Relaxed surfaces of BiIn2O5 (C2/c)

Miller indices refer to the conventional cell with roughly a = 11.1 Å, b = 5.8 Å, c = 7.8 Å, beta = 110.9°. A slab's termination, or an adsorbate's site, needn't be the most stable one. Unless it was free, the lattice is the bulk crystal's, which may come from another functional.

A (10-1) slab with H added as an adsorbate (8 Bi, 1 H, 16 In and 40 O atoms), relaxed in RPBE with the first 34 atoms held:
65
Lattice="11.1675 0 0 0 11.6391 0 0 0 21.8846" pbc="T T F"
O 1.682 1.021 6.275
O 7.265 1.888 6.275
O 3.243 3.77 6.915
O 8.548 4.802 6.91
O 2.964 9.747 6.91
O 8.827 10.778 6.915
In 6.685 0.077 7.192
In 1.102 2.833 7.192
O 4.889 6.762 7.436
O 10.473 7.787 7.436
In 6.625 5.667 7.515
In 1.042 8.882 7.515
O 4.665 0.853 7.603
O 10.249 2.057 7.603
O 0.616 4.842 7.712
Bi 2.762 5.672 7.748
Bi 8.346 8.877 7.748
O 6.199 9.707 7.712
Bi 2.688 0.041 7.81
Bi 8.271 2.868 7.81
O 6.337 3.788 8.416
O 0.753 10.761 8.416
In 10.05 0.044 8.475
In 4.466 2.865 8.475
In 10.05 5.864 8.475
In 4.466 8.685 8.475
O 7.848 0.895 8.827
O 2.264 2.015 8.827
O 7.848 6.714 8.827
O 2.264 7.835 8.827
O 9.022 4.097 9.692
O 3.438 4.632 9.692
O 9.022 9.916 9.692
O 3.438 10.452 9.692
O 10.195 1.051 10.443
O 10.171 6.767 10.391
O 4.634 7.816 10.393
O 4.654 1.933 10.472
In 8.061 0.189 10.945
In 2.452 2.773 10.949
In 8.019 5.922 10.945
O 0.608 3.831 10.987
In 2.419 8.71 10.953
O 6.244 10.817 11.243
Bi 9.8 2.981 11.518
Bi 4.159 11.58 11.549
O 6.252 4.935 11.603
Bi 4.093 5.698 11.572
Bi 9.731 8.93 11.592
O 0.679 9.776 11.613
In 0.248 5.759 11.749
O 7.798 2.158 11.789
In 5.847 8.819 11.798
O 2.169 0.891 11.934
In 5.806 2.917 12.023
O 1.975 6.814 11.961
O 7.609 7.802 11.969
In 0.153 0.159 12.137
O 3.717 3.752 12.427
O 9.51 4.923 12.417
O 9.304 10.856 12.433
O 3.925 9.563 12.475
O 10.7 1.969 13.076
O 5.193 1.262 13.313
H 4.461 1.614 13.855

A (10-1) slab with H added as an adsorbate (8 Bi, 1 H, 16 In and 40 O atoms), relaxed in RPBE with the first 34 atoms held:
65
Lattice="11.1675 0 0 0 11.6391 0 0 0 21.8846" pbc="T T F"
O 1.682 1.021 6.275
O 7.265 1.888 6.275
O 3.243 3.77 6.915
O 8.548 4.802 6.91
O 2.964 9.747 6.91
O 8.827 10.778 6.915
In 6.685 0.077 7.192
In 1.102 2.833 7.192
O 4.889 6.762 7.436
O 10.473 7.787 7.436
In 6.625 5.667 7.515
In 1.042 8.882 7.515
O 4.665 0.853 7.603
O 10.249 2.057 7.603
O 0.616 4.842 7.712
Bi 2.762 5.672 7.748
Bi 8.346 8.877 7.748
O 6.199 9.707 7.712
Bi 2.688 0.041 7.81
Bi 8.271 2.868 7.81
O 6.337 3.788 8.416
O 0.753 10.761 8.416
In 10.05 0.044 8.475
In 4.466 2.865 8.475
In 10.05 5.864 8.475
In 4.466 8.685 8.475
O 7.848 0.895 8.827
O 2.264 2.015 8.827
O 7.848 6.714 8.827
O 2.264 7.835 8.827
O 9.022 4.097 9.692
O 3.438 4.632 9.692
O 9.022 9.916 9.692
O 3.438 10.452 9.692
O 4.639 1.862 10.446
O 10.273 6.807 10.395
O 4.596 7.759 10.377
O 10.151 0.853 10.509
In 7.976 0.219 10.901
In 2.476 2.721 10.945
In 7.985 5.722 10.93
In 2.421 8.667 10.947
O 6.212 10.695 10.962
O 0.66 3.763 11.102
Bi 9.678 8.738 11.446
Bi 4.247 11.563 11.514
O 6.23 4.776 11.649
Bi 4.124 5.622 11.59
O 0.626 9.674 11.636
Bi 9.829 2.884 11.692
In 5.859 8.758 11.704
O 2.277 0.75 11.785
In 0.287 5.706 11.787
O 7.749 2.06 11.933
O 7.594 7.684 11.894
O 2.006 6.793 11.973
In 0.276 0.051 12.092
In 5.725 2.754 12.163
O 3.702 3.695 12.44
O 3.955 9.607 12.399
O 9.542 4.977 12.456
O 9.092 10.806 12.549
O 5.175 0.913 13.075
O 10.824 1.717 13.171
H 8.739 10.948 13.444

A (10-1) slab with OH added as an adsorbate (8 Bi, 1 H, 16 In and 41 O atoms), relaxed in RPBE with the first 34 atoms held:
66
Lattice="11.1675 0 0 0 11.6391 0 0 0 21.8846" pbc="T T F"
O 1.682 1.021 6.275
O 7.265 1.888 6.275
O 3.243 3.77 6.915
O 8.548 4.802 6.91
O 2.964 9.747 6.91
O 8.827 10.778 6.915
In 6.685 0.077 7.192
In 1.102 2.833 7.192
O 4.889 6.762 7.436
O 10.473 7.787 7.436
In 6.625 5.667 7.515
In 1.042 8.882 7.515
O 4.665 0.853 7.603
O 10.249 2.057 7.603
O 0.616 4.842 7.712
Bi 2.762 5.672 7.748
Bi 8.346 8.877 7.748
O 6.199 9.707 7.712
Bi 2.688 0.041 7.81
Bi 8.271 2.868 7.81
O 6.337 3.788 8.416
O 0.753 10.761 8.416
In 10.05 0.044 8.475
In 4.466 2.865 8.475
In 10.05 5.864 8.475
In 4.466 8.685 8.475
O 7.848 0.895 8.827
O 2.264 2.015 8.827
O 7.848 6.714 8.827
O 2.264 7.835 8.827
O 9.022 4.097 9.692
O 3.438 4.632 9.692
O 9.022 9.916 9.692
O 3.438 10.452 9.692
O 4.612 1.872 10.437
O 4.64 7.782 10.388
O 10.209 0.984 10.458
O 10.15 6.746 10.464
In 8.055 0.122 10.946
In 7.992 5.776 10.94
In 2.403 2.741 10.962
In 2.441 8.647 10.951
O 6.204 10.732 10.977
O 0.591 3.861 11.143
Bi 4.222 11.596 11.516
Bi 9.817 2.912 11.568
O 6.245 4.792 11.631
Bi 4.086 5.637 11.588
Bi 9.726 8.799 11.586
O 0.635 9.652 11.56
In 5.879 8.805 11.728
O 2.214 0.746 11.788
O 7.823 2.075 11.8
O 2.049 6.72 11.839
In 0.175 5.817 12.015
O 7.638 7.741 11.955
In 0.169 0.041 12.117
In 5.758 2.778 12.101
O 3.676 3.701 12.411
O 9.399 4.794 12.45
O 3.95 9.639 12.398
O 9.284 10.72 12.457
O 5.184 0.972 13.046
O 10.749 1.829 13.079
O 10.555 7.405 13.347
H 9.793 7.038 13.832

A (10-1) slab with O added as an adsorbate (8 Bi, 16 In and 41 O atoms), relaxed in RPBE with the first 34 atoms held:
65
Lattice="11.1675 0 0 0 11.6391 0 0 0 21.8846" pbc="T T F"
O 1.682 1.021 6.275
O 7.265 1.888 6.275
O 3.243 3.77 6.915
O 8.548 4.802 6.91
O 2.964 9.747 6.91
O 8.827 10.778 6.915
In 6.685 0.077 7.192
In 1.102 2.833 7.192
O 4.889 6.762 7.436
O 10.473 7.787 7.436
In 6.625 5.667 7.515
In 1.042 8.882 7.515
O 4.665 0.853 7.603
O 10.249 2.057 7.603
O 0.616 4.842 7.712
Bi 2.762 5.672 7.748
Bi 8.346 8.877 7.748
O 6.199 9.707 7.712
Bi 2.688 0.041 7.81
Bi 8.271 2.868 7.81
O 6.337 3.788 8.416
O 0.753 10.761 8.416
In 10.05 0.044 8.475
In 4.466 2.865 8.475
In 10.05 5.864 8.475
In 4.466 8.685 8.475
O 7.848 0.895 8.827
O 2.264 2.015 8.827
O 7.848 6.714 8.827
O 2.264 7.835 8.827
O 9.022 4.097 9.692
O 3.438 4.632 9.692
O 9.022 9.916 9.692
O 3.438 10.452 9.692
O 10.185 1.003 10.449
O 4.614 1.896 10.439
O 10.128 6.852 10.431
O 4.649 7.792 10.39
In 8.048 0.16 10.946
In 7.983 5.81 10.937
In 2.421 8.66 10.94
In 2.382 2.791 10.96
O 6.192 10.787 10.951
O 0.582 3.938 11.189
O 0.578 9.706 11.387
Bi 4.206 11.634 11.51
Bi 9.824 2.958 11.573
O 6.241 4.831 11.634
Bi 4.072 5.66 11.594
Bi 9.732 8.787 11.582
In 5.879 8.863 11.689
O 2.198 0.78 11.773
O 7.824 2.105 11.809
O 2.044 6.745 11.839
O 7.682 7.85 11.81
In 0.157 0.054 12.071
In 5.757 2.809 12.106
In 0.109 5.945 12.076
O 3.678 3.718 12.413
O 9.373 4.838 12.43
O 3.94 9.668 12.381
O 9.261 10.667 12.416
O 5.176 0.995 13.043
O 10.731 1.82 13.064
O 10.439 7.63 13.119

A (10-1) slab with O added as an adsorbate (8 Bi, 16 In and 41 O atoms), relaxed in RPBE with the first 34 atoms held:
65
Lattice="11.1675 0 0 0 11.6391 0 0 0 21.8846" pbc="T T F"
O 1.682 1.021 6.275
O 7.265 1.888 6.275
O 3.243 3.77 6.915
O 8.548 4.802 6.91
O 2.964 9.747 6.91
O 8.827 10.778 6.915
In 6.685 0.077 7.192
In 1.102 2.833 7.192
O 4.889 6.762 7.436
O 10.473 7.787 7.436
In 6.625 5.667 7.515
In 1.042 8.882 7.515
O 4.665 0.853 7.603
O 10.249 2.057 7.603
O 0.616 4.842 7.712
Bi 2.762 5.672 7.748
Bi 8.346 8.877 7.748
O 6.199 9.707 7.712
Bi 2.688 0.041 7.81
Bi 8.271 2.868 7.81
O 6.337 3.788 8.416
O 0.753 10.761 8.416
In 10.05 0.044 8.475
In 4.466 2.865 8.475
In 10.05 5.864 8.475
In 4.466 8.685 8.475
O 7.848 0.895 8.827
O 2.264 2.015 8.827
O 7.848 6.714 8.827
O 2.264 7.835 8.827
O 9.022 4.097 9.692
O 3.438 4.632 9.692
O 9.022 9.916 9.692
O 3.438 10.452 9.692
O 10.21 1.021 10.442
O 4.643 1.905 10.447
O 10.204 6.737 10.392
O 4.549 7.952 10.484
In 2.44 2.77 10.937
In 8.038 5.802 10.936
In 2.376 8.691 10.89
In 8.016 0.162 10.961
O 0.599 3.806 10.956
O 6.177 10.699 11.038
Bi 4.233 0.038 11.54
Bi 9.821 2.926 11.529
O 6.25 4.848 11.628
Bi 4.104 5.676 11.595
Bi 9.746 8.895 11.569
O 0.682 9.761 11.589
O 2.219 0.835 11.802
O 7.825 2.14 11.785
In 0.263 5.723 11.758
In 6.004 8.737 11.802
O 1.986 6.794 11.93
O 7.724 7.686 11.931
In 0.184 0.121 12.12
In 5.773 2.847 12.125
O 3.679 3.752 12.415
O 9.536 4.865 12.424
O 9.274 10.819 12.409
O 3.535 9.815 12.669
O 5.236 1.05 13.062
O 10.776 1.919 13.063
O 4.583 9.128 13.35

A (10-1) slab with CO added as an adsorbate (8 Bi, 1 C, 16 In and 41 O atoms), relaxed in RPBE with the first 34 atoms held:
66
Lattice="11.1675 0 0 0 11.6391 0 0 0 21.8846" pbc="T T F"
O 1.682 1.021 6.275
O 7.265 1.888 6.275
O 3.243 3.77 6.915
O 8.548 4.802 6.91
O 2.964 9.747 6.91
O 8.827 10.778 6.915
In 6.685 0.077 7.192
In 1.102 2.833 7.192
O 4.889 6.762 7.436
O 10.473 7.787 7.436
In 6.625 5.667 7.515
In 1.042 8.882 7.515
O 4.665 0.853 7.603
O 10.249 2.057 7.603
O 0.616 4.842 7.712
Bi 2.762 5.672 7.748
Bi 8.346 8.877 7.748
O 6.199 9.707 7.712
Bi 2.688 0.041 7.81
Bi 8.271 2.868 7.81
O 6.337 3.788 8.416
O 0.753 10.761 8.416
In 10.05 0.044 8.475
In 4.466 2.865 8.475
In 10.05 5.864 8.475
In 4.466 8.685 8.475
O 7.848 0.895 8.827
O 2.264 2.015 8.827
O 7.848 6.714 8.827
O 2.264 7.835 8.827
O 9.022 4.097 9.692
O 3.438 4.632 9.692
O 9.022 9.916 9.692
O 3.438 10.452 9.692
O 10.218 1.008 10.431
O 4.635 1.899 10.446
O 4.545 7.852 10.428
O 10.156 6.628 10.488
In 8.031 0.142 10.933
In 8.009 5.85 10.925
In 2.47 8.864 10.907
In 2.385 2.777 10.965
O 6.179 10.767 10.961
O 0.567 3.884 11.12
Bi 4.244 0.03 11.548
Bi 9.777 2.906 11.513
Bi 4.216 5.599 11.54
O 6.223 4.808 11.555
Bi 9.69 8.876 11.576
O 0.657 9.733 11.572
O 2.227 0.797 11.788
O 7.793 2.091 11.773
In 5.832 8.853 11.769
O 7.541 7.757 11.933
In 0.162 0.095 12.124
In 5.777 2.784 12.13
In 0.001 5.685 12.167
O 3.714 3.716 12.409
O 3.959 9.758 12.437
O 9.269 10.809 12.41
O 9.256 4.745 12.472
O 2.373 7.33 12.58
O 10.746 1.89 13.049
O 5.204 1.012 13.091
C 1.385 7.013 13.369
O 1.177 7.28 14.529

A (10-1) slab with CO added as an adsorbate (8 Bi, 1 C, 16 In and 41 O atoms), relaxed in RPBE with the first 34 atoms held:
66
Lattice="11.1675 0 0 0 11.6391 0 0 0 21.8846" pbc="T T F"
O 1.682 1.021 6.275
O 7.265 1.888 6.275
O 3.243 3.77 6.915
O 8.548 4.802 6.91
O 2.964 9.747 6.91
O 8.827 10.778 6.915
In 6.685 0.077 7.192
In 1.102 2.833 7.192
O 4.889 6.762 7.436
O 10.473 7.787 7.436
In 6.625 5.667 7.515
In 1.042 8.882 7.515
O 4.665 0.853 7.603
O 10.249 2.057 7.603
O 0.616 4.842 7.712
Bi 2.762 5.672 7.748
Bi 8.346 8.877 7.748
O 6.199 9.707 7.712
Bi 2.688 0.041 7.81
Bi 8.271 2.868 7.81
O 6.337 3.788 8.416
O 0.753 10.761 8.416
In 10.05 0.044 8.475
In 4.466 2.865 8.475
In 10.05 5.864 8.475
In 4.466 8.685 8.475
O 7.848 0.895 8.827
O 2.264 2.015 8.827
O 7.848 6.714 8.827
O 2.264 7.835 8.827
O 9.022 4.097 9.692
O 3.438 4.632 9.692
O 9.022 9.916 9.692
O 3.438 10.452 9.692
O 10.207 1.024 10.439
O 4.629 1.885 10.437
O 10.174 6.746 10.399
O 4.592 7.821 10.422
In 8.022 0.175 10.944
In 2.443 2.735 10.948
In 8.001 5.849 10.944
O 0.611 3.805 10.969
In 2.421 8.702 10.954
O 6.19 10.739 10.977
Bi 9.818 2.941 11.525
Bi 4.229 11.607 11.511
O 6.245 4.82 11.626
Bi 4.119 5.65 11.577
Bi 9.692 8.896 11.577
O 0.657 9.725 11.622
In 0.265 5.737 11.741
O 2.239 0.776 11.801
O 7.824 2.134 11.811
In 5.845 8.824 11.804
O 7.579 7.742 11.935
O 1.992 6.797 11.959
In 0.171 0.102 12.105
In 5.756 2.801 12.11
O 3.689 3.717 12.414
O 9.532 4.881 12.42
O 3.912 9.682 12.42
O 9.26 10.829 12.416
O 5.208 0.981 13.043
O 10.795 1.917 13.044
C 6.343 9.655 14.541
O 6.465 10.051 15.599

A (10-1) slab with CO added as an adsorbate (8 Bi, 1 C, 16 In and 41 O atoms), relaxed in RPBE with the first 34 atoms held:
66
Lattice="11.1675 0 0 0 11.6391 0 0 0 21.8846" pbc="T T F"
O 1.682 1.021 6.275
O 7.265 1.888 6.275
O 3.243 3.77 6.915
O 8.548 4.802 6.91
O 2.964 9.747 6.91
O 8.827 10.778 6.915
In 6.685 0.077 7.192
In 1.102 2.833 7.192
O 4.889 6.762 7.436
O 10.473 7.787 7.436
In 6.625 5.667 7.515
In 1.042 8.882 7.515
O 4.665 0.853 7.603
O 10.249 2.057 7.603
O 0.616 4.842 7.712
Bi 2.762 5.672 7.748
Bi 8.346 8.877 7.748
O 6.199 9.707 7.712
Bi 2.688 0.041 7.81
Bi 8.271 2.868 7.81
O 6.337 3.788 8.416
O 0.753 10.761 8.416
In 10.05 0.044 8.475
In 4.466 2.865 8.475
In 10.05 5.864 8.475
In 4.466 8.685 8.475
O 7.848 0.895 8.827
O 2.264 2.015 8.827
O 7.848 6.714 8.827
O 2.264 7.835 8.827
O 9.022 4.097 9.692
O 3.438 4.632 9.692
O 9.022 9.916 9.692
O 3.438 10.452 9.692
O 10.347 6.878 10.332
O 4.589 1.875 10.443
O 4.605 7.777 10.386
O 10.165 0.823 10.516
In 7.956 0.207 10.911
In 2.476 2.788 10.923
In 7.906 5.801 10.916
In 2.459 8.595 10.937
O 6.162 10.721 10.914
O 0.681 3.782 11.265
Bi 9.663 8.732 11.451
O 0.645 9.549 11.493
Bi 4.214 11.575 11.497
Bi 9.693 3.026 11.625
O 6.213 4.772 11.633
Bi 4.137 5.629 11.626
In 5.836 8.818 11.744
O 2.232 0.816 11.779
O 7.644 2.075 11.825
In 0.273 5.764 11.782
O 7.555 7.729 11.856
In 0.369 11.56 11.863
O 2.03 6.772 12.008
In 5.682 2.738 12.184
O 9.458 5.13 12.356
O 3.917 9.629 12.391
O 3.706 3.706 12.46
O 8.904 10.743 12.589
O 5.055 0.91 13.082
O 10.513 0.351 13.66
C 9.322 11.394 13.767
O 8.632 11.393 14.766

A (10-1) slab (8 Bi, 16 In and 40 O atoms), relaxed in RPBE with the first 34 atoms held:
64
Lattice="11.1675 0 0 0 11.6391 0 0 0 21.8846" pbc="T T F"
O 1.682 1.021 6.275
O 7.265 1.888 6.275
O 3.243 3.77 6.915
O 8.548 4.802 6.91
O 2.964 9.747 6.91
O 8.827 10.778 6.915
In 6.685 0.077 7.192
In 1.102 2.833 7.192
O 4.889 6.762 7.436
O 10.473 7.787 7.436
In 6.625 5.667 7.515
In 1.042 8.882 7.515
O 4.665 0.853 7.603
O 10.249 2.057 7.603
O 0.616 4.842 7.712
Bi 2.762 5.672 7.748
Bi 8.346 8.877 7.748
O 6.199 9.707 7.712
Bi 2.688 0.041 7.81
Bi 8.271 2.868 7.81
O 6.337 3.788 8.416
O 0.753 10.761 8.416
In 10.05 0.044 8.475
In 4.466 2.865 8.475
In 10.05 5.864 8.475
In 4.466 8.685 8.475
O 7.848 0.895 8.827
O 2.264 2.015 8.827
O 7.848 6.714 8.827
O 2.264 7.835 8.827
O 9.022 4.097 9.692
O 3.438 4.632 9.692
O 9.022 9.916 9.692
O 3.438 10.452 9.692
O 4.579 1.876 10.447
O 10.279 6.854 10.357
O 4.598 7.78 10.385
O 10.187 0.849 10.481
In 7.977 0.222 10.924
In 2.475 2.797 10.922
In 7.939 5.826 10.929
In 2.452 8.593 10.93
O 6.176 10.725 10.952
O 0.684 3.78 11.297
Bi 9.663 8.784 11.484
O 0.64 9.557 11.452
Bi 4.224 11.577 11.508
Bi 9.688 3.012 11.622
O 6.22 4.802 11.63
Bi 4.137 5.638 11.621
In 5.825 8.809 11.746
O 2.24 0.837 11.836
O 7.634 2.105 11.796
In 0.255 5.767 11.786
In 0.387 11.577 11.841
O 7.559 7.754 11.89
O 2.017 6.774 12.006
In 5.681 2.759 12.167
O 9.456 5.106 12.389
O 3.91 9.63 12.401
O 3.711 3.715 12.463
O 8.937 10.784 12.619
O 5.074 0.926 13.088
O 9.993 11.572 13.282

A (10-1) slab with Cl added as an adsorbate (8 Bi, 1 Cl, 16 In and 40 O atoms), relaxed in RPBE with the first 34 atoms held:
65
Lattice="11.1675 0 0 0 11.6391 0 0 0 21.8846" pbc="T T F"
O 1.682 1.021 6.275
O 7.265 1.888 6.275
O 3.243 3.77 6.915
O 8.548 4.802 6.91
O 2.964 9.747 6.91
O 8.827 10.778 6.915
In 6.685 0.077 7.192
In 1.102 2.833 7.192
O 4.889 6.762 7.436
O 10.473 7.787 7.436
In 6.625 5.667 7.515
In 1.042 8.882 7.515
O 4.665 0.853 7.603
O 10.249 2.057 7.603
O 0.616 4.842 7.712
Bi 2.762 5.672 7.748
Bi 8.346 8.877 7.748
O 6.199 9.707 7.712
Bi 2.688 0.041 7.81
Bi 8.271 2.868 7.81
O 6.337 3.788 8.416
O 0.753 10.761 8.416
In 10.05 0.044 8.475
In 4.466 2.865 8.475
In 10.05 5.864 8.475
In 4.466 8.685 8.475
O 7.848 0.895 8.827
O 2.264 2.015 8.827
O 7.848 6.714 8.827
O 2.264 7.835 8.827
O 9.022 4.097 9.692
O 3.438 4.632 9.692
O 9.022 9.916 9.692
O 3.438 10.452 9.692
O 10.197 1.028 10.438
O 4.63 1.915 10.447
O 10.204 6.762 10.392
O 4.564 7.831 10.493
In 2.454 2.77 10.945
In 7.99 0.162 10.965
O 0.609 3.814 10.966
In 8.017 5.888 10.957
In 2.423 8.762 10.969
O 6.18 10.69 11.141
Bi 9.807 2.941 11.517
O 6.221 4.867 11.542
Bi 4.234 0 11.558
Bi 4.117 5.715 11.584
Bi 9.67 8.901 11.582
O 0.656 9.748 11.614
In 0.276 5.736 11.74
O 2.233 0.822 11.789
O 7.804 2.153 11.787
O 7.638 7.84 11.783
O 2.028 6.794 11.912
In 5.767 8.758 12.047
In 0.174 0.118 12.107
In 5.755 2.857 12.114
O 3.687 3.789 12.435
O 9.525 4.897 12.402
O 3.809 9.778 12.442
O 9.261 10.835 12.412
O 10.774 1.929 13.044
O 5.17 1.075 13.072
Cl 5.103 7.216 13.945

A (110) slab (6 Bi, 12 In and 30 O atoms), relaxed in r2SCAN with the first 20 atoms held:
48
Lattice="6.1866 0 0 -2.4193 7.319 0 0 0 29.4353" pbc="T T F"
O 0.467 1.657 12.065
Bi 2.34 2.788 12.222
Bi 1.13 6.447 12.222
O 4.212 3.918 12.378
O 1.184 4.435 13.264
O -0.677 6.631 13.564
In 0.275 0.873 14.022
O 2.171 7.303 13.952
In -0.97 4.521 14.088
O 2.319 2 14.339
O -0.277 2.703 15.097
In 3.011 0.183 15.347
In 1.766 3.831 15.413
O 3.638 4.72 15.483
O 0.3 5.392 15.871
O 0.858 0.268 16.171
O 4.016 0.786 17.057
Bi -0.298 1.916 17.214
Bi -1.508 5.575 17.214
O 1.575 3.046 17.37
Bi -1.149 3.693 7.458
O 0.625 4.588 7.593
O 3.816 5.118 8.449
O 4.35 0.251 8.73
O 1.119 1.15 8.705
In 1.738 5.521 9.009
In 2.935 1.631 9.276
O 4.882 2.837 9.431
In -0.317 0.972 10.098
O 2.334 3.574 10.288
In 4.406 4.743 10.464
O 0.118 5.653 10.541
O 2.953 6.329 10.994
O 3.393 1.138 11.41
O 4.892 3.632 18.035
O 2.898 5.745 18.388
O -0.505 6.432 18.828
In 3.738 0.145 19.054
O -0.261 1.215 19.281
In 2.306 3.76 19.253
O 3.235 1.984 19.834
In 5.057 3.001 20.196
In -2.059 6.509 20.355
O 0.659 4.028 20.584
O 3.72 4.475 20.75
O 2.088 6.8 20.91
O -0.683 6.662 21.864
Bi 0.964 5.526 22.105

A (10-1) slab (6 Bi, 12 In and 30 O atoms, net moment 1.1 μB), relaxed in r2SCAN with the first 16 atoms held:
48
Lattice="5.7126 0 0 0 10.9552 0 0 0 24.4618" pbc="T T F"
O 4.52 2.019 10.842
O 4.049 7.496 10.842
O 1.979 3.179 11.675
O 0.877 8.656 11.675
In 2.818 1.006 12.027
In 0.038 6.484 12.027
O 4.812 4.679 12.425
O 3.757 10.156 12.425
Bi 0 2.692 12.647
Bi 2.856 8.169 12.647
O 0.901 0.704 12.87
O 1.956 6.182 12.87
In 2.894 4.377 13.268
In 5.675 9.855 13.268
O 3.733 2.204 13.62
O 4.836 7.682 13.62
O 1.066 0.415 7.548
O 1.79 5.892 7.548
O 3.813 1.731 8.188
O 4.756 7.209 8.188
In 0.075 5.247 8.536
In 2.781 10.724 8.536
O 0.807 3.262 8.855
O 2.049 8.739 8.855
Bi 5.672 1.291 9.009
Bi 2.897 6.769 9.009
O 3.851 4.838 9.325
O 4.718 10.315 9.325
In 2.802 3.041 9.603
In 0.055 8.519 9.603
O 1.85 0.911 10.115
O 1.006 6.389 10.115
O 1.136 3.4 14.584
O 1.72 8.878 14.584
O 3.848 4.496 15.137
O 4.721 9.973 15.137
In 2.97 2.442 15.692
In 5.599 7.92 15.692
O 1.989 0.671 16.072
O 0.867 6.149 16.072
Bi 0.119 4.071 16.426
Bi 2.737 9.549 16.426
In 0.025 0.234 16.477
In 2.831 5.712 16.477
O 4.787 1.977 16.668
O 3.782 7.455 16.668
O 2.163 3.83 17.182
O 0.693 9.307 17.182

A (11-2) slab (8 Bi, 16 In and 40 O atoms, net moment 2.2 μB), relaxed in r2SCAN with the first 26 atoms held:
64
Lattice="6.1866 0 0 -1.5075 11.4349 0 0 0 27.4846" pbc="T T F"
In 1.45 4.624 11.542
In 3.824 10.288 11.499
O 2.719 6.605 11.65
O -0.13 5.939 12.048
Bi 4.759 2.149 12.145
Bi 0.912 7.866 12.145
O 1.953 9.794 12.242
O -0.895 9.128 12.639
In 0.374 11.109 12.748
In 4.186 5.444 12.79
O 5.914 0.435 13.075
O 2.886 1.461 13.055
O 2.142 4.618 13.62
O 4.738 3.613 13.865
O 3.994 6.77 14.429
O 0.966 7.796 14.41
In 2.695 2.787 14.694
In 4.999 8.557 14.737
O 0.081 10.538 14.845
O 3.42 9.872 15.243
Bi 5.968 0.365 15.34
Bi 2.121 6.082 15.34
O 0.823 2.292 15.437
O 4.161 1.626 15.834
In 5.43 3.607 15.943
In 1.548 9.377 15.985
O -0.511 8.176 7.528
O 1.44 10.33 8.051
O 4.586 11.329 8.142
In 4.019 0.526 8.545
O 5.1 2.416 8.484
In 0.039 6.598 8.715
O 2.404 1.897 8.794
Bi 3.488 3.792 8.79
Bi -0.374 9.785 8.783
O 4.398 5.887 9.04
O 1.603 5.457 9.354
In 0.544 1.492 9.516
In 2.979 7.23 9.654
O 0.952 8.144 9.941
O 4.115 8.946 9.881
O 4.656 0.631 10.583
O -0.36 11.069 10.63
O 3.508 3.868 11.072
O 0.406 2.87 11.154
O 0.287 5.36 16.331
O 3.372 4.362 16.412
O 2.224 7.599 16.902
O -0.454 8.597 16.855
O 5.928 0.087 17.544
O 1.258 10.72 17.604
In 3.901 1.001 17.831
In 0.149 6.739 17.969
O 5.277 2.774 18.131
O 2.483 2.343 18.444
Bi 3.392 4.439 18.695
O 4.476 6.334 18.691
Bi -0.44 9.881 18.702
In 0.654 1.633 18.77
In 2.861 7.705 18.94
O 1.78 5.814 19
O 0.786 8.337 19.343
O 3.933 9.336 19.434
O 1.205 0.055 19.956

A (31-1) slab (8 Bi, 16 In and 40 O atoms), relaxed in r2SCAN with the first 23 atoms held:
64
Lattice="8.2317 0 0 3.4181 8.965 0 0 0 27.2769" pbc="T T F"
O 6.064 2.417 11.447
Bi 5.4 4.569 11.621
O 4.736 6.721 11.795
O 7.391 7.748 12.038
In 5.347 0.486 12.191
O 9.07 3.151 12.383
In 2.727 6.427 12.623
O 10.413 8.445 12.949
O 3.636 4.345 13.026
Bi 2.7 2.285 13.152
O 1.764 0.224 13.278
O 6.637 5.089 13.356
In 6.092 7.107 13.682
O 4.562 1.418 13.921
In 8.285 4.083 14.114
O 9.659 5.786 14.266
O 4.082 6.813 14.51
Bi 0 0 14.684
O 7.568 2.152 14.857
O 1.99 3.179 15.101
In 3.365 4.882 15.254
O 7.088 7.547 15.446
In 5.558 1.858 15.686
O 6.271 5.022 6.937
In 7.698 4.15 8.009
O 8.908 6.097 8.307
In 5.293 5.921 8.442
Bi 10.877 8.86 8.573
O 6.758 2.217 8.7
O 3.459 6.787 8.679
O 9.311 3.332 8.998
O 4.197 4.105 9.174
In 2.325 5.024 9.197
O 6.306 7.615 9.303
In 4.869 2.134 9.587
O 9.159 8.76 9.871
O 7.038 4.987 9.994
Bi 8.105 6.854 10.102
O 0.38 0.56 10.182
In 8.107 2.588 10.644
O 3.504 1.299 10.902
O 9.8 5.931 10.968
In 5.475 8.616 11.042
O 9.88 8.627 15.772
O 5.059 3.945 16.085
Bi 8.89 6.698 16.126
O 7.987 4.746 16.206
O 1.185 0.432 16.294
In 8.846 2.471 16.798
O 2.447 5.936 16.829
O 4.051 1.297 17.041
In 6.278 8.382 17.344
O 6.873 2.017 17.485
O 5.329 6.53 17.747
Bi 6.128 4.528 17.854
O 8.294 7.598 17.891
O 1.746 3.334 18.254
In 6.169 0.295 18.593
In 3.427 6.305 18.636
Bi 3.389 2.252 18.796
O 4.2 4.331 18.95
O 2.273 0.553 18.997
O 10.899 7.962 19.393
O 5.053 1.622 19.767

A (001) slab (4 Bi, 8 In and 20 O atoms, net moment 0.5 μB), relaxed in r2SCAN with the first 12 atoms held:
32
Lattice="5.7126 0 0 -2.8563 5.4878 0 0 0 28.1511" pbc="T T F"
O 0.877 3.117 11.658
O 4.812 0.279 12.387
In 0.038 4.984 12.823
O -1.663 3.442 13.049
In 0.038 1.9 13.275
O 1.956 1.118 13.711
O 0.877 3.767 14.44
Bi 2.856 2.76 14.852
O -0.877 1.753 15.263
O -1.956 4.403 15.992
In -0.038 3.621 16.428
O 1.663 2.079 16.654
Bi -2.793 5.446 7.722
O 4.274 1.467 8.029
O -0.789 4.57 8.346
O 1.136 1.581 8.598
In -0.314 2.85 9.303
In 2.875 0.722 9.407
O 1.906 4.75 9.534
O 3.69 2.4 10.5
O -1.116 5.277 11.068
Bi 2.826 4.099 11.303
In -0.055 0.553 16.89
O 0.927 5.194 17.391
O -0.865 2.384 17.986
O 1.017 0.07 18.643
Bi 2.81 1.268 18.626
O 1.734 2.906 19.864
In -0.295 2.653 20.038
In 2.773 4.68 20.24
O 4.38 0.826 20.32
O -1.248 4.046 21.104
